Relaxed structures: Fm-3m Co2FeAl(110) on P41212 SiO2(100)

3 cells of Co2FeAl(110) on 2 of SiO2(100), with [1-1-2] along [001]; the film is strained by +1.4% and −0.8% in the plane and −0.3% along its normal. The learned potential PET-MAD placed the film on the substrate, for up to three pairs of terminations. DFT then relaxed up to 6 Å on each side of the interface, with the rest of the substrate held and the rest of the film rigid, and the same atoms of each slab alone.

The interface (18 Al, 36 Co, 18 Fe, 64 O and 32 Si atoms), relaxed in r2SCAN+rVV10:
168
Lattice="0 6.8552 0 -9.9073 0 0 0 0 43.2" pbc="T T F"
O -8.771 3.572 6.513
O -3.817 3.572 6.513
O -9.279 6.293 6.992
O -4.325 6.293 6.992
O -6.868 5.474 7.072
O -1.915 5.474 7.072
Si -8.415 4.84 7.275
Si -3.462 4.84 7.275
Si -5.82 6.593 7.317
Si -0.867 6.593 7.317
O -6.242 1.179 7.783
O -1.288 1.179 7.783
O -8.565 4.765 8.932
O -3.611 4.765 8.932
Si -6.471 1.758 9.308
Si -1.517 1.758 9.308
O -8.001 2.177 9.505
O -3.048 2.177 9.505
O -5.515 3.012 9.592
O -0.561 3.012 9.592
Si -8.929 3.47 9.814
Si -3.975 3.47 9.814
O -6.112 0.462 10.217
O -1.158 0.462 10.217
O -8.733 3.877 11.364
O -3.779 3.877 11.364
Si -5.918 0 11.759
Si -0.964 0 11.759
O -9.338 6.405 11.97
O -4.385 6.405 11.97
O -6.862 5.591 12.098
O -1.908 5.591 12.098
Si -8.395 5.141 12.308
Si -3.441 5.141 12.308
O -6.256 1.264 12.703
O -1.303 1.264 12.703
O -8.605 4.691 13.841
O -3.651 4.691 13.841
Si -6.466 1.714 14.236
Si -1.513 1.714 14.236
O -7.999 2.164 14.446
O -3.046 2.164 14.446
O -5.523 2.978 14.574
O -0.569 2.978 14.574
Si -8.943 3.428 14.784
Si -3.989 3.428 14.784
O -6.128 0.45 15.18
O -1.174 0.45 15.18
O -8.733 3.877 16.318
O -3.779 3.877 16.318
Si -5.918 0 16.713
Si -0.964 0 16.713
O -9.338 6.405 16.923
O -4.385 6.405 16.923
O -6.862 5.591 17.051
O -1.908 5.591 17.051
Si -8.395 5.141 17.261
Si -3.441 5.141 17.261
O -6.256 1.264 17.657
O -1.303 1.264 17.657
O -8.605 4.691 18.795
O -3.651 4.691 18.795
Si -6.466 1.714 19.19
Si -1.513 1.714 19.19
O -7.999 2.164 19.4
O -3.046 2.164 19.4
O -5.523 2.978 19.528
O -0.569 2.978 19.528
Si -8.943 3.428 19.738
Si -3.989 3.428 19.738
O -6.086 0.457 20.124
O -1.179 0.465 20.151
O -8.732 3.855 21.277
O -3.794 3.853 21.278
Si -5.848 6.793 21.627
Si -0.907 6.765 21.635
O -9.252 6.393 21.773
O -6.767 5.492 21.867
O -1.829 5.472 21.903
O -4.3 6.396 21.852
Si -8.313 5.136 22.162
Si -3.379 5.108 22.2
O -1.282 1.032 22.739
O -6.272 1.111 22.666
O -8.487 4.83 23.737
O -9.129 2.326 23.808
O -3.567 4.724 23.755
O -4.215 2.192 23.912
Si -0.725 1.787 24.034
Si -5.762 1.739 24.053
O -1.733 3.008 24.415
O -6.663 3.068 24.455
Si -3.362 3.383 24.699
Si -8.323 3.49 24.677
O -5.917 0.683 25.304
O -0.664 0.815 25.377
Al -6.266 3.624 26.568
Al -9.47 1.378 26.749
Fe -1.348 3.57 26.745
Al -3.052 5.749 26.737
Co -0.514 5.856 26.673
Co -7.057 1.238 26.84
Co -2.174 1.179 26.807
Fe -4.583 1.307 26.825
Co -3.829 3.549 26.845
Co -8.747 3.613 26.829
Fe -7.916 5.801 26.806
Co -5.495 5.934 26.788
Co -8.77 0.149 28.712
Co -3.803 0.133 28.747
Co -5.47 2.447 28.73
Co -0.508 2.431 28.713
Co -7.099 4.704 28.73
Co -2.146 4.697 28.733
Al -6.283 0.138 28.805
Fe -1.334 0.135 28.762
Fe -7.91 2.42 28.762
Al -2.977 2.408 28.774
Al -9.604 4.731 28.768
Fe -4.659 4.729 28.756
Al -9.589 1.283 30.742
Fe -4.635 1.286 30.749
Co -8.763 3.568 30.738
Co -3.812 3.569 30.74
Fe -7.939 5.85 30.748
Co -0.507 5.85 30.749
Co -7.115 1.28 30.759
Co -2.156 1.28 30.753
Al -6.287 3.567 30.757
Fe -1.331 3.565 30.752
Al -2.983 5.847 30.753
Co -5.462 5.854 30.764
Co -8.765 0.138 32.747
Al -6.288 0.138 32.747
Co -3.811 0.138 32.747
Fe -1.334 0.138 32.747
Fe -7.939 2.423 32.747
Co -5.462 2.423 32.747
Al -2.986 2.423 32.747
Co -0.509 2.423 32.747
Al -9.59 4.708 32.747
Co -7.114 4.708 32.747
Fe -4.637 4.708 32.747
Co -2.16 4.708 32.747
Al -9.59 1.281 34.737
Co -7.114 1.281 34.737
Fe -4.637 1.281 34.737
Co -2.16 1.281 34.737
Co -8.765 3.566 34.737
Al -6.288 3.566 34.737
Co -3.811 3.566 34.737
Fe -1.334 3.566 34.737
Fe -7.939 5.851 34.737
Co -5.462 5.851 34.737
Al -2.986 5.851 34.737
Co -0.509 5.851 34.737
Co -8.765 0.138 36.727
Al -6.288 0.138 36.727
Co -3.811 0.138 36.727
Fe -1.334 0.138 36.727
Fe -7.939 2.423 36.727
Co -5.462 2.423 36.727
Al -2.986 2.423 36.727
Co -0.509 2.423 36.727
Al -9.59 4.708 36.727
Co -7.114 4.708 36.727
Fe -4.637 4.708 36.727
Co -2.16 4.708 36.727

The strained slab of Fm-3m Co2FeAl(110) alone (18 Al, 36 Co and 18 Fe atoms), relaxed in r2SCAN+rVV10:
72
Lattice="0 6.8552 0 -9.9073 0 0 0 0 23.04" pbc="T T F"
Al -9.795 0.781 6.479
Co -7.316 0.775 6.529
Co -2.367 0.787 6.529
Co -8.971 3.072 6.529
Al -6.493 3.066 6.479
Co -4.014 3.06 6.529
Co -0.711 5.345 6.529
Co -5.669 5.358 6.529
Al -3.19 5.351 6.479
Fe -4.841 0.781 6.623
Fe -1.539 3.066 6.623
Fe -8.144 5.351 6.623
Fe -8.144 1.924 8.503
Co -5.671 1.927 8.52
Al -3.19 1.924 8.535
Co -0.709 1.921 8.52
Al -9.795 4.209 8.535
Co -7.314 4.206 8.52
Fe -4.841 4.209 8.503
Co -2.369 4.212 8.52
Co -8.973 6.497 8.52
Al -6.493 6.494 8.535
Co -4.012 6.491 8.52
Fe -1.539 6.494 8.503
Al -9.795 0.781 10.524
Co -7.319 0.782 10.517
Fe -4.841 0.781 10.524
Co -2.364 0.78 10.516
Co -8.969 3.065 10.516
Al -6.493 3.066 10.524
Co -4.016 3.067 10.517
Fe -1.539 3.066 10.524
Fe -8.144 5.351 10.524
Co -5.666 5.35 10.516
Al -3.19 5.351 10.524
Co -0.714 5.353 10.517
Fe -8.144 1.924 12.515
Co -5.667 1.924 12.515
Al -3.19 1.924 12.515
Co -0.713 1.924 12.515
Al -9.795 4.209 12.515
Co -7.318 4.209 12.515
Fe -4.841 4.209 12.515
Co -2.365 4.209 12.515
Co -8.969 6.494 12.515
Al -6.493 6.494 12.515
Co -4.016 6.494 12.515
Fe -1.539 6.494 12.515
Al -9.795 0.781 14.504
Co -7.318 0.781 14.504
Fe -4.841 0.781 14.504
Co -2.365 0.781 14.504
Co -8.969 3.066 14.504
Al -6.493 3.066 14.504
Co -4.016 3.066 14.504
Fe -1.539 3.066 14.504
Fe -8.144 5.351 14.504
Co -5.667 5.351 14.504
Al -3.19 5.351 14.504
Co -0.713 5.351 14.504
Fe -8.144 1.924 16.494
Co -5.667 1.924 16.494
Al -3.19 1.924 16.494
Co -0.713 1.924 16.494
Al -9.795 4.209 16.494
Co -7.318 4.209 16.494
Fe -4.841 4.209 16.494
Co -2.365 4.209 16.494
Co -8.969 6.494 16.494
Al -6.493 6.494 16.494
Co -4.016 6.494 16.494
Fe -1.539 6.494 16.494

The interface (18 Al, 36 Co, 18 Fe, 64 O and 32 Si atoms), relaxed in r2SCAN+rVV10:
168
Lattice="0 6.8552 0 -9.9073 0 0 0 0 44.8" pbc="T T F"
O -6.232 0.324 6.666
O -1.278 0.324 6.666
Si -5.951 0.175 8.143
Si -0.997 0.175 8.143
O -9.335 6.581 8.613
O -4.381 6.581 8.613
O -6.78 5.717 8.925
O -1.826 5.717 8.925
O -6.258 1.395 9.213
O -1.304 1.395 9.213
Si -8.303 5.606 9.218
Si -3.35 5.606 9.218
O -8.747 4.533 10.266
O -3.793 4.533 10.266
Si -6.527 1.703 10.751
Si -1.573 1.703 10.751
O -8.092 2.079 10.986
O -3.138 2.079 10.986
O -5.633 2.967 11.231
O -0.68 2.967 11.231
Si -9.031 3.332 11.342
Si -4.078 3.332 11.342
O -6.164 0.414 11.665
O -1.21 0.414 11.665
O -8.733 3.877 12.816
O -3.779 3.877 12.816
Si -5.918 0 13.211
Si -0.964 0 13.211
O -9.338 6.405 13.421
O -4.385 6.405 13.421
O -6.862 5.591 13.55
O -1.908 5.591 13.55
Si -8.395 5.141 13.76
Si -3.441 5.141 13.76
O -6.256 1.264 14.155
O -1.303 1.264 14.155
O -8.605 4.691 15.293
O -3.651 4.691 15.293
Si -6.466 1.714 15.688
Si -1.513 1.714 15.688
O -7.999 2.164 15.898
O -3.046 2.164 15.898
O -5.523 2.978 16.026
O -0.569 2.978 16.026
Si -8.943 3.428 16.236
Si -3.989 3.428 16.236
O -6.128 0.45 16.632
O -1.174 0.45 16.632
O -8.733 3.877 17.77
O -3.779 3.877 17.77
Si -5.918 0 18.165
Si -0.964 0 18.165
O -9.338 6.405 18.375
O -4.385 6.405 18.375
O -6.862 5.591 18.503
O -1.908 5.591 18.503
Si -8.395 5.141 18.713
Si -3.441 5.141 18.713
O -6.256 1.264 19.109
O -1.303 1.264 19.109
O -8.605 4.691 20.247
O -3.651 4.691 20.247
Si -6.466 1.714 20.642
Si -1.513 1.714 20.642
O -7.999 2.164 20.852
O -3.046 2.164 20.852
O -5.523 2.978 20.98
O -0.569 2.978 20.98
Si -8.943 3.428 21.19
Si -3.989 3.428 21.19
O -6.108 0.599 21.743
O -1.163 0.596 21.749
O -8.711 3.841 22.714
O -3.728 3.855 22.708
O -9.07 6.423 23.018
O -4.125 6.428 23.044
O -6.601 5.355 23.101
Si -5.717 6.719 23.126
O -1.655 5.412 23.22
Si -0.745 6.757 23.15
Si -8.158 5.166 23.447
Si -3.219 5.172 23.49
O -6.03 0.521 24.563
O -0.969 0.638 24.565
O -7.947 2.138 24.976
O -2.95 2.161 24.965
O -8.39 4.823 25.014
O -3.522 4.797 25.043
O -5.507 2.971 25.086
O -0.534 3.097 25.167
Si -3.982 3.298 25.436
Si -8.888 3.349 25.451
Si -6.475 1.71 25.602
Si -1.473 1.795 25.616
O -3.876 3.264 27.082
O -8.69 3.385 27.089
Co -6.868 1.897 28.022
Co -1.872 1.92 28.024
Al -1.056 6.543 28.127
Al -4.443 1.894 28.206
Al -7.585 4.324 28.23
Co -0.263 4.267 28.236
Co -3.524 6.532 28.247
Co -8.474 6.57 28.226
Fe -6.009 6.564 28.242
Fe -9.404 1.905 28.282
Co -5.177 4.299 28.259
Fe -2.672 4.318 28.32
Co -5.194 0.822 30.204
Fe -2.713 0.835 30.189
Co -0.243 0.813 30.191
Al -7.665 0.851 30.206
Co -8.508 3.108 30.186
Fe -6.037 3.106 30.168
Co -3.551 3.097 30.193
Al -1.089 3.091 30.19
Fe -9.312 5.396 30.193
Co -6.829 5.426 30.2
Al -4.36 5.399 30.242
Co -1.877 5.407 30.202
Fe -9.326 1.97 32.211
Co -6.849 1.978 32.195
Al -4.372 1.974 32.212
Co -1.894 1.974 32.198
Co -5.205 4.249 32.189
Al -7.677 4.261 32.197
Fe -2.717 4.256 32.209
Co -0.245 4.251 32.191
Co -8.496 6.545 32.198
Fe -6.021 6.545 32.212
Al -1.063 6.542 32.21
Co -3.535 6.552 32.2
Al -7.677 0.834 34.199
Co -5.2 0.834 34.199
Fe -2.723 0.834 34.199
Co -0.246 0.834 34.199
Co -8.502 3.119 34.199
Fe -6.026 3.119 34.199
Co -3.549 3.119 34.199
Al -1.072 3.119 34.199
Fe -9.328 5.404 34.199
Co -6.851 5.404 34.199
Al -4.375 5.404 34.199
Co -1.898 5.404 34.199
Fe -9.328 1.977 36.188
Co -6.851 1.977 36.188
Al -4.375 1.977 36.188
Co -1.898 1.977 36.188
Al -7.677 4.262 36.188
Co -5.2 4.262 36.188
Fe -2.723 4.262 36.188
Co -0.246 4.262 36.188
Co -8.502 6.547 36.188
Fe -6.026 6.547 36.188
Co -3.549 6.547 36.188
Al -1.072 6.547 36.188
Al -7.677 0.834 38.178
Co -5.2 0.834 38.178
Fe -2.723 0.834 38.178
Co -0.246 0.834 38.178
Co -8.502 3.119 38.178
Fe -6.026 3.119 38.178
Co -3.549 3.119 38.178
Al -1.072 3.119 38.178
Fe -9.328 5.404 38.178
Co -6.851 5.404 38.178
Al -4.375 5.404 38.178
Co -1.898 5.404 38.178
